Relaxed structures from a DFT study of gaseous Sb(iPr)Cl2; name: dichloro(isopropyl)antimony

They can include metastable forms and fragments. An ion may have rearranged or come apart. Learned potentials proposed many of the starting structures.

The neutral form of Sb(iPr)Cl2 (3 C, 2 Cl, 7 H and 1 Sb atoms, singlet), relaxed in ωB97X-D3(BJ):
13
pbc="F F F"
Sb 0.482 1.945 -0.628
C 0.162 -0.565 1.159
C -0.526 0.165 0.01
C -0.713 -0.716 -1.229
H 1.164 -0.911 0.86
H 0.275 0.079 2.043
H -0.428 -1.45 1.452
H -1.508 0.544 0.345
H 0.26 -1.072 -1.607
H -1.222 -0.184 -2.051
H -1.32 -1.603 -0.986
Cl 0.8 2.84 1.508
Cl 2.574 0.928 -0.878

The cation of Sb(iPr)Cl2 (3 C, 2 Cl, 7 H and 1 Sb atoms, charge +1, doublet), relaxed in ωB97X-D3(BJ):
13
pbc="F F F"
Sb -0.064 2.059 -0.49
C 0.388 -0.516 1.145
C -0.615 -0.162 0.087
C -0.577 -0.895 -1.223
H 1.415 -0.573 0.758
H 0.345 0.138 2.027
H 0.109 -1.534 1.486
H -1.627 0.06 0.464
H 0.434 -0.928 -1.658
H -1.295 -0.504 -1.959
H -0.872 -1.94 -1.011
Cl 0.273 3.04 1.527
Cl 2.086 1.755 -1.154

The anion of Sb(iPr)Cl2 (3 C, 2 Cl, 7 H and 1 Sb atoms, charge -1, doublet), relaxed in ωB97X-D3(BJ):
13
pbc="F F F"
Sb 1.011 1.9 -0.224
C 0.574 -0.935 0.896
C -0.239 0.186 0.249
C -1.022 -0.305 -0.968
H 1.348 -1.307 0.205
H 1.076 -0.59 1.815
H -0.079 -1.787 1.17
H -0.934 0.609 0.989
H -0.34 -0.652 -1.76
H -1.655 0.492 -1.391
H -1.684 -1.149 -0.692
Cl -0.31 3.176 1.643
Cl 2.253 0.363 -1.932

The neutral form of Sb(iPr)Cl (3 C, 1 Cl, 7 H and 1 Sb atoms, doublet), relaxed in ωB97X-D3(BJ):
12
pbc="F F F"
Sb -0.853 -2.166 -0.065
C -0.832 0.794 0.703
C -0.418 -0.094 -0.468
C 1.052 0.098 -0.837
H -0.264 0.538 1.601
H -0.634 1.847 0.472
H -1.895 0.696 0.937
H -1.045 0.134 -1.339
H 1.338 -0.499 -1.706
H 1.252 1.15 -1.07
H 1.699 -0.188 -0.004
Cl 0.6 -2.309 1.774

The cation of Sb(iPr)Cl (3 C, 1 Cl, 7 H and 1 Sb atoms, charge +1, singlet), relaxed in ωB97X-D3(BJ):
12
pbc="F F F"
Sb -0.792 -1.802 -0.85
C -0.714 0.816 0.933
C -0.447 0.231 -0.44
C 1.046 -0.02 -0.771
H -0.308 0.183 1.724
H -0.24 1.798 1.01
H -1.783 0.947 1.104
H -0.923 0.806 -1.236
H 1.276 -0.96 -1.359
H 1.45 0.751 -1.428
H 1.635 -0.122 0.14
Cl -0.2 -2.628 1.173

The anion of Sb(iPr)Cl (3 C, 1 Cl, 7 H and 1 Sb atoms, charge -1, singlet), relaxed in ωB97X-D3(BJ):
12
pbc="F F F"
Sb -0.887 -2.212 -0.095
C -0.825 0.8 0.698
C -0.423 -0.107 -0.463
C 1.038 0.117 -0.842
H -0.282 0.512 1.603
H -0.593 1.856 0.487
H -1.892 0.713 0.915
H -1.058 0.122 -1.332
H 1.31 -0.461 -1.727
H 1.248 1.181 -1.038
H 1.691 -0.207 -0.025
Cl 0.673 -2.314 1.821
